Relaxed structures: amorphous SiO2/HfO2 with an oxide layer of 75% W and 25% Zr

Each slab has the added oxide between SiO2 below and HfO2 above. Learned potentials melted, quenched and relaxed it. DFT then relaxed only its middle, for up to 12 steps.

A slab (Hf24O118Si24W6Zr2), relaxed in r2SCAN:
174
Lattice="10.5 0 0 0 10.5 0 0 0 31" pbc="T T F"
O 7.487 4.775 5.487
O 4.785 4.361 5.597
O 6.222 2.207 5.76
O 9.976 4.324 5.921
O 2.153 3.563 5.957
Si 6.265 3.812 6.046
O 9.567 6.902 5.953
O 0.274 1.742 6.247
O 1.538 8.068 6.173
Si 8.825 5.439 6.25
O 9.984 9.557 6.342
O 6.051 10.086 6.32
O 8.296 1.01 6.413
Si 0.625 3.317 6.491
Si 3.409 4.463 6.48
O 2.889 5.972 6.501
O 4.306 8.141 6.577
Si 6.728 1.001 6.744
Si 10.488 8.053 6.691
Si 9.77 0.587 6.834
Si 2.859 7.511 6.941
Si 5.507 8.925 7.323
O 6.395 3.799 7.666
O 8.242 5.737 7.737
O 6.797 7.999 7.761
O 0.604 3.731 8.045
O 3.838 4.085 8.014
O 0.049 7.833 8.342
O 9.853 0.628 8.441
O 6.477 1.127 8.371
O 2.609 7.785 8.525
Si 7.15 6.618 8.554
O 4.895 9.647 8.641
Si 5.287 4.387 8.676
O 5.663 5.964 8.742
Si 1.25 8.154 9.365
Si 5.749 0.262 9.532
Si 0.91 3.538 9.646
Si 0.135 0.471 9.845
O 1.224 9.741 9.769
O 7.807 6.838 9.985
O 0.773 1.967 10.093
O 5.022 3.794 10.144
O 2.342 4.132 10.126
O 4.602 1.048 10.338
O 10.415 4.581 10.434
O 0.933 7.14 10.594
O 6.921 10.418 10.661
O 9.577 0.007 10.982
Si 3.67 4.066 11.036
O 7.357 4.479 11.296
Si 0.155 5.916 11.324
Si 7.689 6.067 11.399
Si 8.163 0.487 11.61
O 8.301 2.111 11.595
O 3.98 5.481 11.758
Si 4.523 1.535 11.885
O 3.464 2.763 11.992
O 9.203 6.291 11.989
O 6.42 6.749 12.125
Si 7.251 3.151 12.249
O 5.906 2.233 12.34
O 1.139 5.622 12.636
O 4.085 7.93 12.649
O 4.125 0.217 12.732
Si 4.892 6.496 12.658
O 8.019 0.095 13.201
O 0.955 8.376 13.455
Si 4.379 9.306 13.487
O 5.999 9.177 13.729
O 7.451 3.681 13.757
O 5.065 5.835 14.102
W 1.161 6.816 14.073
O 8.744 8.581 14.821
W 7.3 9.829 14.831
O 3.653 9.333 14.898
Hf 6.393 4.724 15.032
O 10.183 6.427 15.029
O 2.5 6.908 15.231
O 7.633 6.217 15.371
O 6.396 0.606 15.729
Si 8.836 7.189 15.658
O 4.913 3.606 15.804
O 6.675 8.729 16.227
O 8.883 0.265 16.412
O 1.513 4.107 16.63
Hf 2.823 8.641 16.56
O 0.968 9.117 16.85
O 6.931 4.336 17.096
O 9.257 7.357 17.207
Hf 5.675 9.948 17.488
O 3.647 10.276 17.472
Zr 4.963 3.369 17.679
O 3.045 2.477 17.846
O 9.683 4.075 17.765
O 4.506 7.891 17.78
O 0.159 1.714 17.988
O 2.133 7.152 18.018
W 9.104 0.672 18.082
W 1.313 3.263 18.093
O 5.426 1.452 18.191
Zr 0.238 7.977 18.293
O 8.006 2.157 18.424
W 8.109 4.226 18.518
O 4.028 5.095 18.614
O 7.407 10.23 18.59
O 9.814 9.689 18.997
W 3.728 6.788 19.071
O 8.117 5.923 19.156
Hf 3.393 0.88 19.301
O 1.252 4.559 19.35
O 6.289 3.713 19.443
O 2.111 9.835 19.67
O 5.215 9.96 19.718
Hf 6.576 1.166 20.007
O 2.038 2.252 19.986
O 5.109 7.122 20.228
O 8.903 3.891 20.309
O 8.784 0.893 20.42
O 10.149 7.628 20.416
O 2.571 7.105 20.508
O 4.674 1.942 20.606
Hf 8.982 9.329 20.999
Hf 8.788 6.002 21.083
O 7.622 7.766 21.233
Hf 1.654 3.742 21.308
Hf 1.904 8.849 21.316
Hf 5.611 8.754 21.34
Hf 5.491 3.73 21.351
O 6.949 2.325 21.685
Hf 9.015 2.469 21.683
O 3.606 4.489 21.733
O 7.03 10.17 21.699
O 3.706 9.605 21.844
O 0.396 2.353 21.944
O 0.094 5.137 21.853
O 7.086 5.085 21.864
O 0.188 9.881 21.868
O 1.903 3.646 23.467
O 5.405 3.642 23.465
O 8.9 3.644 23.464
O 1.907 8.895 23.471
O 5.401 8.894 23.465
O 8.902 8.893 23.468
O 1.903 0.923 23.663
O 5.401 0.922 23.664
O 8.902 0.92 23.662
O 1.903 6.173 23.662
O 5.403 6.171 23.659
O 8.903 6.172 23.662
Hf 0.152 5.06 23.949
Hf 3.653 5.059 23.948
Hf 7.152 5.059 23.948
Hf 7.15 10.309 23.95
Hf 0.152 10.31 23.952
Hf 3.652 10.308 23.953
Hf 8.901 2.397 25.049
Hf 5.403 7.645 25.05
Hf 1.902 2.396 25.052
Hf 5.402 2.396 25.052
Hf 1.904 7.644 25.054
Hf 8.903 7.645 25.053
O 0.149 3.692 25.423
O 3.654 3.691 25.424
O 7.152 3.693 25.426
O 0.152 8.941 25.427
O 3.656 8.94 25.43
O 7.15 8.942 25.424
O 3.651 1.249 25.479
O 0.152 1.251 25.477
O 7.153 1.25 25.474
O 0.154 6.5 25.476
O 3.654 6.498 25.474
O 7.153 6.5 25.474

A slab (Hf24O118Si24W6Zr2), relaxed in r2SCAN:
174
Lattice="10.5 0 0 0 10.5 0 0 0 30" pbc="T T F"
O 8.751 1.072 5.026
O 0.899 1.515 5.143
O 9.747 3.645 5.233
O 7.981 8.925 5.303
O 6.188 0.344 5.503
O 9.071 6.394 5.51
O 3.649 1.097 5.558
Si 9.928 2.061 5.614
Si 7.746 10.481 5.743
O 7.373 4.471 5.882
Si 8.949 4.845 6.015
Si 2.13 1.106 6.141
Si 8.864 7.868 6.185
O 10.311 8.581 6.264
Si 5.07 1.144 6.356
O 5.533 2.681 6.522
O 1.906 10.106 6.718
Si 6.373 3.944 7.033
O 9.815 1.931 7.242
O 8.029 0.079 7.349
O 2.064 2.247 7.274
O 5.334 5.141 7.374
Si 0.784 9.171 7.401
O 9.45 4.824 7.572
O 8.181 7.773 7.67
O 4.922 0.519 7.856
O 1.421 7.861 8.086
Si 9.256 0.728 8.181
O 7.304 3.575 8.326
O 10.433 10.126 8.413
O 3.167 4.187 8.523
Si 4.35 5.271 8.642
Si 2.384 2.801 8.738
O 3.718 6.763 8.722
Si 8.489 4.538 8.859
Si 8.127 7.513 9.23
Si 2.248 7.132 9.319
Si 4.54 0.864 9.367
O 7.913 5.939 9.408
O 3.116 1.593 9.492
O 8.783 1.233 9.623
O 1.126 3.231 9.649
O 1.561 5.777 9.882
O 5.601 1.913 9.999
O 9.472 8.076 9.968
O 6.85 8.203 9.97
O 9.074 3.843 10.14
O 5.017 5.032 10.118
O 4.459 10.037 10.261
Si 1.488 4.396 10.744
O 2.484 7.984 10.676
Si 8.803 1.209 11.245
Si 6.649 7.863 11.543
Si 9.529 8.681 11.485
Si 5.871 2.005 11.592
O 2.681 3.77 11.648
O 9.24 10.23 11.648
Si 9.421 3.925 11.719
Si 5.321 5.085 11.705
O 0.335 4.689 11.83
O 7.336 1.458 11.859
O 6.358 6.317 11.88
Si 4.455 9.994 11.89
O 9.689 2.333 12.003
O 5.671 3.521 12.142
O 8.218 7.864 12.129
Si 2.069 8.326 12.219
O 0.445 8.442 12.166
O 5.586 8.856 12.209
O 4.825 1.02 12.375
O 2.993 9.657 12.485
O 8.375 4.762 12.563
O 4.3 5.414 12.915
O 2.358 7.351 13.464
Zr 3.311 3.856 13.558
Zr 8.447 6.329 13.884
O 10.466 6.589 14.213
O 8.675 8.478 14.441
O 2.027 4.901 14.515
O 6.225 9.618 14.769
O 6.889 6.776 14.972
O 0.007 0.328 15.062
O 8.724 4.652 15.121
W 1.521 6.619 15.095
O 3.687 2.636 15.24
W 7.317 8.576 15.591
O 1.429 8.503 15.763
O 3.339 6.613 16.098
O 7.759 2.002 16.288
O 0.006 2.84 16.386
W 8.892 3.384 16.357
W 0.853 10.143 16.357
O 0.69 6.075 16.621
O 2.217 0.757 16.788
O 4.724 0.468 16.929
O 8.827 7.731 16.897
O 7.747 9.925 16.915
W 3.721 2.067 16.994
O 5.786 8.023 17.01
O 5.377 2.857 17.37
W 4.529 6.845 17.448
Hf 6.545 0.904 17.621
O 10.284 10.039 17.775
O 2.613 3.262 17.855
O 8.602 4.35 17.885
O 5.308 5.343 17.853
Hf 9.625 6.325 17.942
Hf 8.625 9.061 18.747
O 3.658 7.274 18.953
O 7.84 7.171 19.128
O 4.146 1.689 19.164
O 7.208 2.168 19.218
O 10.372 7.649 19.179
O 6.897 10.137 19.178
O 0.141 5 19.298
Hf 5.396 3.486 19.439
O 0.11 2.456 19.565
Hf 1.786 3.746 19.777
Hf 8.862 3.661 19.967
O 3.837 4.587 20
O 6.915 4.614 20.101
O 9.129 10.348 20.371
O 1.927 10.469 20.644
Hf 3.707 0.848 20.95
Hf 7.049 0.838 20.896
Hf 0.247 0.936 20.905
Hf 3.508 6.447 20.926
Hf 7.336 6.437 20.928
Hf 0.19 6.552 20.926
O 1.789 5.217 21.132
O 9.064 5.163 21.222
O 5.358 10.325 21.235
O 2.054 2.449 21.319
O 5.492 2.418 21.283
O 5.426 7.131 21.294
O 8.802 2.28 21.416
O 1.943 7.658 21.386
O 8.938 7.676 21.461
O 0.182 1.209 23.034
O 3.684 1.204 23.032
O 7.188 1.203 23.033
O 0.19 6.46 23.04
O 3.682 6.452 23.037
O 7.183 6.454 23.035
O 0.185 3.737 23.226
O 3.685 3.73 23.229
O 7.187 3.73 23.228
O 0.187 8.986 23.228
O 3.685 8.979 23.231
O 7.187 8.98 23.229
Hf 1.933 2.619 23.515
Hf 5.434 2.617 23.516
Hf 8.937 2.617 23.518
Hf 1.935 7.867 23.523
Hf 5.435 7.866 23.52
Hf 8.937 7.869 23.519
Hf 0.186 5.203 24.62
Hf 3.684 5.202 24.62
Hf 7.186 5.201 24.618
Hf 0.186 10.455 24.619
Hf 3.686 10.453 24.617
Hf 7.187 10.453 24.618
O 1.934 1.248 24.987
O 5.435 1.245 24.989
O 8.934 1.246 24.993
O 1.933 4.053 25.044
O 5.436 4.053 25.043
O 8.937 4.054 25.046
O 1.935 6.496 24.999
O 5.434 6.494 24.992
O 8.933 6.495 24.99
O 1.935 9.307 25.047
O 5.436 9.304 25.043
O 8.937 9.304 25.046

A slab (Hf24O118Si24W6Zr2), relaxed in r2SCAN:
174
Lattice="10.5 0 0 0 10.5 0 0 0 31" pbc="T T F"
O 8.5 3.417 5.237
O 6.526 1.433 5.756
Si 7.221 2.867 6.157
O 3.839 0.305 6.325
O 5.876 3.805 6.37
Si 9.366 3.855 6.627
Si 5.399 0.698 6.722
O 0.466 3.497 6.847
O 9.153 5.465 6.779
O 6.089 9.77 6.99
O 1.533 9.385 7.176
Si 2.679 0.043 7.473
O 8.234 2.994 7.509
O 3.312 3.668 7.47
O 7.688 7.738 7.567
O 1.906 1.447 7.705
Si 4.943 3.433 7.68
Si 1.785 3.06 7.772
O 5.182 1.82 7.912
Si 8.811 6.591 7.9
O 10.291 7.312 8.092
Si 6.584 8.789 8.157
Si 1.046 8.331 8.355
O 2.461 7.602 8.799
O 5.242 8.067 8.78
O 3.459 9.999 8.819
O 5.672 4.279 8.86
O 8.081 5.749 9.097
O 7.314 9.8 9.206
O 1.367 3.552 9.268
Si 3.756 8.474 9.351
O 0.505 9.265 9.569
Si 6.808 5 9.813
O 9.388 0.68 10.224
Si 7.862 0.174 10.43
O 1.485 1.125 10.391
Si 0.335 0.002 10.552
Si 1.743 2.714 10.593
O 6.798 1.35 10.686
O 6.117 6.157 10.73
O 7.306 3.877 10.869
O 3.29 3.043 10.972
O 3.611 8.496 10.975
Si 6.839 2.592 11.74
O 0.811 3.188 11.809
O 7.981 9.793 11.826
O 0.427 9.829 12.027
Si 5.653 6.139 12.282
Si 3.955 3.589 12.364
O 4.375 5.147 12.377
O 5.385 2.806 12.455
Si 3.732 8.328 12.593
O 7.96 2.194 12.841
O 5.159 7.587 12.791
O 6.922 5.72 13.206
Si 1.265 2.785 13.322
O 2.525 7.478 13.298
O 5.997 0.164 13.395
O 3.711 9.72 13.44
O 1.525 1.194 13.462
O 2.757 3.446 13.484
Si 0.586 10.399 13.526
W 7.764 10.241 13.62
O 9.595 0.488 13.932
O 10.36 3.166 14.082
Si 4.727 0.017 14.445
O 7.821 8.734 14.369
O 1.06 9.257 14.544
W 8.719 2.436 14.739
Si 7.324 5.488 14.744
Si 1.742 7.78 14.698
O 7.572 3.853 14.918
O 4.214 1.433 14.996
O 0.595 6.708 15.036
O 7.598 1.033 15.132
O 8.702 6.112 15.204
O 6.125 5.934 15.706
O 5.293 9.717 15.711
O 1.686 2.313 15.851
O 4.207 4.328 15.969
O 2.705 7.657 16.003
Si 9.996 6.277 16.147
O 9.416 2.486 16.354
Zr 3.811 2.485 16.643
O 9.491 10.006 16.557
O 10.45 4.839 16.804
W 0.789 3.147 17.139
W 5.484 4.981 17.222
O 9.669 7.411 17.291
O 7.267 8.393 17.502
O 5.555 3.233 17.653
Zr 5.707 9.815 17.653
O 2.316 3.699 17.838
W 8.908 9.088 17.847
W 2.542 7.867 17.89
O 1.533 9.238 17.883
O 4.331 0.929 18.026
O 7.161 5.368 18.019
O 4.27 8.528 17.969
O 0.457 1.857 18.327
O 4.346 5.898 18.265
O 7.653 0.137 18.379
O 1.319 6.558 18.404
O 9.73 9.538 19.588
O 2.999 7.622 19.844
O 2.47 2.16 19.948
O 9.5 4.514 19.908
O 5.686 9.88 19.939
Hf 7.619 5.637 19.969
O 5.964 1.912 20.069
O 5.796 4.617 20.121
O 2.428 10.171 20.142
Hf 0.799 0.95 20.173
Hf 4.109 0.914 20.175
Hf 0.538 5.895 20.228
Hf 7.536 0.742 20.31
O 9.325 1.626 20.268
O 2.424 5.017 20.293
O 9.076 7.043 20.399
Hf 4.266 6.032 20.45
O 6.25 7.104 20.466
O 0.821 7.487 21.48
Hf 2.503 8.708 21.509
Hf 9.623 8.66 21.477
Hf 5.903 3.29 21.61
Hf 9.385 3.252 21.579
Hf 2.437 3.444 21.562
Hf 5.753 8.687 21.562
O 0.725 2.25 21.74
O 4.139 2.237 21.784
O 7.713 9.681 21.789
O 7.618 2.161 21.94
O 7.71 4.739 21.911
O 0.604 10.014 21.93
O 0.564 4.754 22.01
O 4.154 7.469 21.958
O 4.188 10.049 21.994
O 4.201 4.745 22.077
O 2.419 3.594 23.671
O 5.916 3.598 23.674
O 9.422 3.602 23.67
O 2.421 8.846 23.662
O 5.92 8.849 23.667
O 9.42 8.851 23.67
O 2.422 0.873 23.865
O 5.922 0.877 23.86
O 9.422 0.878 23.857
O 2.42 6.12 23.858
O 5.922 6.124 23.861
O 9.419 6.128 23.868
Hf 0.671 10.26 24.149
Hf 4.172 10.259 24.149
Hf 7.672 10.261 24.149
Hf 0.667 5.009 24.153
Hf 4.17 5.005 24.152
Hf 7.671 5.012 24.155
Hf 2.422 7.593 25.246
Hf 5.922 7.596 25.25
Hf 2.421 2.343 25.255
Hf 5.922 2.343 25.255
Hf 9.422 2.345 25.251
Hf 9.421 7.598 25.256
O 0.667 3.637 25.627
O 4.167 3.638 25.631
O 7.673 3.637 25.625
O 0.673 8.889 25.622
O 4.17 8.888 25.62
O 7.67 8.89 25.623
O 0.67 1.195 25.678
O 4.174 1.196 25.676
O 7.672 1.195 25.677
O 0.673 6.447 25.679
O 4.171 6.447 25.672
O 7.669 6.448 25.684

A slab (Hf24O118Si24W6Zr2), relaxed in r2SCAN:
174
Lattice="10.5 0 0 0 10.5 0 0 0 30" pbc="T T F"
O 1.021 2.878 5.09
O 8.848 3.365 5.07
O 9.662 0.844 5.221
O 8.934 8.699 5.217
O 3.728 3.622 5.255
O 1.872 5.429 5.277
O 8.555 5.945 5.3
O 5.6 1.878 5.558
Si 10.038 2.383 5.61
O 6.349 4.383 5.552
Si 2.183 3.877 5.685
Si 7.954 4.515 5.816
O 3.03 7.819 5.904
Si 5.149 3.364 6.004
Si 9.135 7.288 6.019
Si 8.817 10.15 5.952
O 4.617 9.996 6.072
O 7.244 10.468 6.069
Si 1.817 6.752 6.232
O 0.26 7.228 6.197
Si 5.798 0.552 6.449
Si 4.233 8.568 6.739
O 5.679 7.827 6.934
O 10.024 2.492 7.238
O 2.139 3.711 7.306
O 8.171 4.303 7.431
O 8.223 7.359 7.378
O 9.385 9.998 7.453
O 4.959 3.397 7.631
O 2.187 6.271 7.743
O 5.723 0.973 8.031
Si 6.803 7.678 8.103
Si 9.48 3.697 8.18
O 0.044 4.913 8.282
Si 1.66 4.864 8.339
O 3.749 8.803 8.253
O 1.15 9.013 8.251
Si 10.202 9.527 8.735
Si 5.375 2.374 8.823
O 6.186 6.476 9.006
Si 2.49 9.274 9.046
O 2.704 0.355 9.115
O 7.012 8.898 9.183
O 9.305 3.11 9.638
O 10.476 0.345 9.688
O 6.559 2.992 9.744
O 9.452 8.538 9.797
O 4.202 2.199 9.936
O 2.171 4.632 9.858
Si 3.293 0.996 10.466
O 2.515 8.529 10.476
Si 7.979 8.597 10.492
Si 6.083 6.609 10.623
O 7.559 7.138 11.075
O 4.977 7.713 11.116
Si 0.443 0.757 11.184
O 1.937 1.422 11.231
Si 9.495 3.33 11.221
Si 6.539 3.696 11.225
O 5.812 5.143 11.173
O 4.162 10.338 11.283
Si 1.734 4.713 11.417
O 0.148 4.431 11.549
Si 3.786 8.75 11.466
O 7.728 9.584 11.746
O 9.954 1.89 11.804
O 8.075 3.851 11.758
O 2.194 6.106 12.097
O 0.512 9.95 12.118
O 5.715 2.88 12.31
O 2.552 3.632 12.339
O 3.224 8.438 12.973
Si 7.643 9.946 13.35
O 7.343 1.006 13.412
O 3.665 1.489 13.607
O 4.594 6.097 13.596
W 3.013 6.687 13.732
Zr 0.394 9.14 13.884
Zr 5.624 1.879 13.987
W 2.882 3.107 14.088
O 8.979 9.402 14.064
O 0.903 7.271 14.223
O 6.422 9.288 14.333
O 2.244 5.004 14.584
O 4.476 3.488 14.83
O 1.59 2.362 15.05
O 1.337 10.259 15.223
O 2.993 7.312 15.529
O 6.006 0.948 15.794
Hf 1.196 6.197 16.078
W 6.136 9.475 16.21
O 9.862 6.78 16.452
W 1.75 0.904 16.632
O 4.278 10.021 16.627
O 5.36 7.893 16.653
O 7.79 8.822 16.708
O 3.188 1.958 17.014
O 6.109 3.32 17.051
O 0.37 1.564 17.342
O 1.116 4.506 17.351
Hf 3.458 8.276 17.397
Hf 5.102 1.543 17.676
O 7.13 5.984 17.691
O 1.895 6.911 17.803
Hf 8.617 7.328 17.791
O 2.035 9.913 17.803
O 6.375 10.424 17.995
W 6.527 4.408 18.419
O 4.837 5.063 18.817
O 8.274 4.03 18.878
W 1.024 5.118 19.042
O 9.229 8.768 19.1
O 3.949 0.903 19.271
O 10.033 6.244 19.281
O 3.972 8.589 19.277
O 8.766 1.201 19.356
O 5.873 2.522 19.407
Hf 7.668 10.083 19.545
O 6.784 8.162 19.904
Hf 2.416 10.069 19.904
O 0.221 3.807 19.96
O 2.514 5.237 19.972
O 1.221 1.028 20.313
O 6.636 4.942 20.514
O 1.361 8.509 20.531
Hf 8.672 4.851 20.671
Hf 9.934 1.557 20.833
Hf 4.562 5.006 20.829
Hf 4.931 1.491 20.913
Hf 10.017 8.322 20.947
Hf 5.184 8.555 20.939
O 6.287 10.469 20.959
O 9.139 10.142 21.393
O 8.794 3.111 21.538
O 3.949 3.204 21.465
O 8.952 6.701 21.503
O 4.19 6.822 21.462
O 3.754 10.189 21.478
O 5.02 1.467 23.132
O 10.267 1.464 23.112
O 5.018 4.965 23.131
O 10.268 4.959 23.116
O 5.021 8.461 23.13
O 10.268 8.464 23.114
O 2.492 1.463 23.319
O 7.739 1.46 23.316
O 2.494 4.959 23.322
O 7.739 4.961 23.309
O 2.494 8.464 23.321
O 7.739 8.46 23.306
Hf 3.61 3.211 23.617
Hf 8.857 3.211 23.594
Hf 3.611 6.712 23.614
Hf 8.858 6.71 23.594
Hf 3.608 10.213 23.614
Hf 8.856 10.21 23.593
Hf 1.015 1.46 24.702
Hf 6.275 1.459 24.713
Hf 1.02 4.958 24.704
Hf 6.275 4.96 24.711
Hf 1.019 8.461 24.702
Hf 6.277 8.458 24.709
O 2.167 3.208 25.138
O 4.981 3.215 25.091
O 7.423 3.211 25.127
O 10.225 3.21 25.069
O 2.166 6.711 25.131
O 4.979 6.712 25.09
O 7.424 6.71 25.125
O 10.226 6.712 25.068
O 2.165 10.211 25.135
O 4.979 10.213 25.086
O 7.423 10.205 25.127
O 10.223 10.216 25.068

A slab (Hf24O118Si24W6Zr2), relaxed in r2SCAN:
174
Lattice="10.5 0 0 0 10.5 0 0 0 31" pbc="T T F"
O 0.058 4.29 5.489
O 0.013 8.662 5.481
O 9.067 2.102 5.597
O 8.322 10.027 5.56
O 1.52 6.485 5.732
O 8.272 7.332 5.755
O 2.578 8.879 5.821
O 6.614 1.457 5.878
O 2.605 4.09 5.854
O 8.034 4.657 5.951
Si 9.034 8.709 6.13
Si 8.101 0.973 6.233
Si 9.26 3.594 6.158
Si 1.323 4.971 6.229
Si 1.286 8.006 6.209
O 4.821 10.1 6.244
O 4.25 2.17 6.338
O 4.728 7.453 6.375
Si 5.319 1.043 6.734
O 4.949 4.838 6.676
Si 3.943 8.838 6.671
Si 3.852 3.66 6.766
Si 8.076 6.075 6.758
Si 5.199 6.271 7.381
O 6.773 6.34 7.642
O 9.481 3.463 7.775
O 9.29 6.03 7.84
O 1.049 8.034 7.822
O 9.126 8.83 7.755
O 8.233 0.871 7.856
O 1.112 4.947 7.857
O 3.565 8.89 8.25
O 5.707 0.946 8.324
O 3.523 3.583 8.326
Si 10.117 4.784 8.479
O 4.507 6.543 8.828
Si 10.39 8.672 8.758
Si 7.152 0.854 9.075
O 1.491 1.993 9.103
Si 3.675 7.771 9.466
O 0.433 10.069 9.476
Si 2.914 2.715 9.58
O 9.725 7.784 9.937
O 7.42 10.05 9.948
O 7.256 2.196 10.035
O 10.105 4.73 10.037
Si 0.629 1.052 10.145
O 2.197 7.55 10.135
O 3.873 1.54 10.262
O 9.703 1.748 10.342
O 2.588 3.793 10.744
O 4.642 7.813 10.855
O 2.914 9.734 11.1
Si 8.418 2.2 11.192
Si 4.068 0.373 11.418
Si 9.439 7.897 11.53
Si 1.961 8.43 11.53
Si 9.825 4.887 11.594
Si 7.237 10.114 11.572
O 1.231 1.148 11.687
O 5.593 10.301 11.668
O 8.773 3.642 11.937
O 9.096 6.311 11.935
O 0.386 8.555 11.991
O 8.139 8.799 11.984
O 7.954 0.97 12.174
Si 2.279 4.332 12.244
O 0.772 4.946 12.286
O 6.096 6.082 12.472
W 4.501 6.939 12.488
O 3.517 5.307 12.637
O 2.681 7.669 12.713
O 3.612 0.98 12.842
Si 2.099 1.516 13.034
O 2.179 3.098 13.28
O 4.926 8.07 13.756
Zr 7.465 5.638 14.075
O 1.487 0.823 14.375
O 6.124 4.006 14.437
O 8.793 7.114 14.39
O 8.979 4.491 15
O 7.265 9.345 15.013
O 1.089 5.825 15.206
O 6.299 6.53 15.327
O 0.154 9.176 15.698
O 3.134 9.223 15.655
O 4.269 2.336 15.805
Zr 5.72 8.405 15.757
W 1.656 10.134 15.804
W 5.087 3.838 15.91
Hf 8.756 8.335 15.881
W 10.22 5.291 16.103
O 3.827 5.149 16.212
O 9.482 6.685 16.946
O 6.165 3.841 17.324
O 7.264 8.124 17.257
O 1.584 0.389 17.372
O 6.889 0.571 17.36
O 0.35 4.203 17.383
O 4.755 7.814 17.453
Hf 3.311 6.469 17.674
O 1.503 7.374 17.83
O 4.888 5.707 18.935
Hf 6.329 7.363 18.942
W 6.501 0.707 19.01
O 5.129 1.983 18.954
O 2.402 2.497 19.119
O 7.462 5.601 19.15
O 10.455 1.997 19.198
O 2.404 5.398 19.165
O 5.811 9.498 19.323
Hf 0.884 3.919 19.425
O 7.445 2.428 19.52
Hf 6.219 4.052 19.454
O 10.482 6 19.526
O 0.474 9.073 19.479
Hf 1.325 0.583 19.587
O 3.107 7.742 19.627
O 3.263 0 19.675
W 1.174 7.382 19.704
O 8.141 0.157 19.886
O 7.972 7.805 20.106
Hf 3.745 2.054 20.515
O 9.542 3.97 20.477
Hf 9.083 2.003 20.698
Hf 3.705 5.879 20.77
O 5.208 7.392 20.819
O 4.614 3.913 20.862
Hf 8.706 5.883 20.865
Hf 4.29 9.286 20.899
Hf 9.083 9.191 21.007
O 10.362 0.264 21.218
O 5.279 0.648 21.243
O 1.825 4.185 21.266
O 2.064 1.354 21.369
O 7.024 4.51 21.403
O 10.213 7.591 21.376
O 1.989 6.875 21.486
O 7.805 1.696 22.3
O 2.872 9.632 22.443
O 10.289 2.323 22.504
O 10.019 5.46 22.627
O 7.831 6.581 22.68
O 8.003 9.411 22.735
O 4.414 5.795 22.796
O 5.319 9.169 22.877
Hf 0.922 3.964 23.041
Hf 6.348 0.515 23.145
Hf 1.208 0.618 23.077
Hf 5.906 4.276 23.062
O 5.211 2.354 23.217
Hf 0.814 7.225 23.299
O 0.356 9.194 23.413
O 2.235 2.514 23.569
Hf 6.485 7.698 23.824
Hf 8.905 2.199 23.987
O 1.85 5.42 24.048
O 7.539 3.695 24.109
Hf 8.694 5.507 24.204
Hf 3.693 9.334 24.28
Hf 9.078 9.478 24.446
O 6.416 5.771 24.511
O 2.397 7.748 24.506
O 10.226 0.75 24.598
O 10.002 3.888 24.63
Hf 3.704 6.008 24.611
O 7.728 0.656 24.653
Hf 3.821 2.105 24.65
O 9.777 7.167 24.69
O 2.499 0.397 24.81
O 5.012 0.415 24.77
O 4.782 7.721 25.044
O 4.151 4.055 25.125
O 7.544 8.456 25.217
